Relaxed surfaces of Nb4BeNiMn6 (P-3m1)

Miller indices refer to the conventional cell with roughly a = 4.7 Å, c = 7.8 Å. A slab's termination, or an adsorbate's site, needn't be the most stable one. Unless it was free, the lattice is the bulk crystal's, which may come from another functional.

A (01-13) slab (10 Be, 60 Mn, 40 Nb and 10 Ni atoms), relaxed in PBEsol:
120
Lattice="4.6823 0 0 0 28.9854 0 0 0 25.8003" pbc="T T F"
Ni 0 2.35 7.56
Mn 2.341 27.946 7.835
Mn 0 13.462 7.853
Nb 2.341 9.733 8.28
Nb 0 24.215 8.281
Mn 1.164 7.279 8.422
Mn 3.518 7.279 8.422
Mn 1.181 21.773 8.429
Mn 3.502 21.773 8.429
Nb 2.341 2.86 8.538
Nb 0 4.716 8.545
Be 0 11.189 8.545
Be 2.341 25.681 8.546
Nb 0 17.363 8.625
Nb 2.341 19.245 8.605
Mn 1.144 0.506 8.727
Mn 3.539 0.506 8.727
Nb 2.341 12.587 8.802
Mn 1.195 15.02 8.774
Mn 3.488 15.02 8.774
Nb 0 27.066 8.809
Mn 0 8.951 9.317
Mn 2.341 23.444 9.329
Ni 0 19.948 9.445
Ni 2.341 5.467 9.468
Mn 2.341 16.727 9.765
Mn 0 2.239 9.875
Nb 0 13.104 10.413
Nb 2.341 27.597 10.412
Mn 1.193 10.644 10.495
Mn 3.489 10.644 10.495
Mn 1.147 25.142 10.5
Mn 3.535 25.142 10.5
Nb 2.341 8.081 10.634
Nb 0 22.579 10.643
Be 0 0.008 10.735
Nb 0 6.394 10.718
Be 2.341 14.501 10.746
Nb 2.341 20.893 10.745
Mn 1.169 3.865 10.879
Mn 3.513 3.865 10.879
Mn 1.182 18.355 10.891
Mn 3.5 18.355 10.891
Nb 2.341 1.405 11.039
Nb 0 15.889 11.067
Mn 2.341 12.268 11.578
Mn 0 26.766 11.581
Ni 0 8.948 11.768
Ni 2.341 23.456 11.78
Mn 2.341 5.618 11.97
Mn 0 20.098 11.966
Nb 0 1.985 12.64
Nb 2.341 16.488 12.621
Mn 1.144 14.01 12.742
Mn 3.538 14.01 12.742
Mn 1.192 28.514 12.743
Mn 3.49 28.514 12.743
Nb 0 11.479 12.844
Be 2.341 3.404 12.9
Nb 2.341 9.805 12.95
Be 0 17.896 12.9
Nb 2.341 25.988 12.851
Nb 0 24.314 12.957
Mn 1.192 7.279 13.058
Mn 3.49 7.279 13.058
Mn 1.144 21.782 13.058
Mn 3.538 21.782 13.058
Nb 0 4.822 13.16
Nb 2.341 19.304 13.179
Mn 2.341 1.19 13.831
Mn 0 15.695 13.835
Ni 2.341 12.336 14.02
Ni 0 26.845 14.032
Mn 0 9.027 14.219
Mn 2.341 23.524 14.222
Nb 0 19.903 14.733
Nb 2.341 5.402 14.761
Mn 1.169 2.943 14.922
Mn 3.513 2.943 14.922
Mn 1.182 17.438 14.909
Mn 3.5 17.438 14.909
Nb 0 0.413 15.082
Be 0 6.799 15.065
Nb 2.341 14.9 15.055
Be 2.341 21.292 15.054
Nb 0 13.213 15.157
Nb 2.341 27.712 15.166
Mn 1.147 10.651 15.3
Mn 3.535 10.651 15.3
Mn 1.193 25.149 15.305
Mn 3.489 25.149 15.305
Nb 2.341 8.196 15.389
Nb 0 22.689 15.387
Mn 0 4.569 15.925
Mn 2.341 19.066 16.036
Ni 2.341 1.34 16.332
Ni 0 15.845 16.356
Mn 2.341 12.349 16.471
Mn 0 26.841 16.483
Nb 0 8.726 16.992
Mn 1.195 20.773 17.026
Mn 3.488 20.773 17.026
Nb 2.341 23.205 16.998
Mn 1.144 6.302 17.073
Mn 3.539 6.302 17.073
Nb 2.341 16.548 17.195
Nb 0 18.43 17.176
Nb 0 2.091 17.255
Nb 2.341 3.948 17.262
Be 2.341 10.112 17.254
Be 0 24.603 17.255
Mn 1.181 14.019 17.371
Mn 3.502 14.019 17.371
Mn 1.164 28.514 17.378
Mn 3.518 28.514 17.378
Nb 0 11.577 17.519
Nb 2.341 26.06 17.521
Mn 0 22.331 17.947
Mn 2.341 7.847 17.965
Ni 0 4.457 18.24
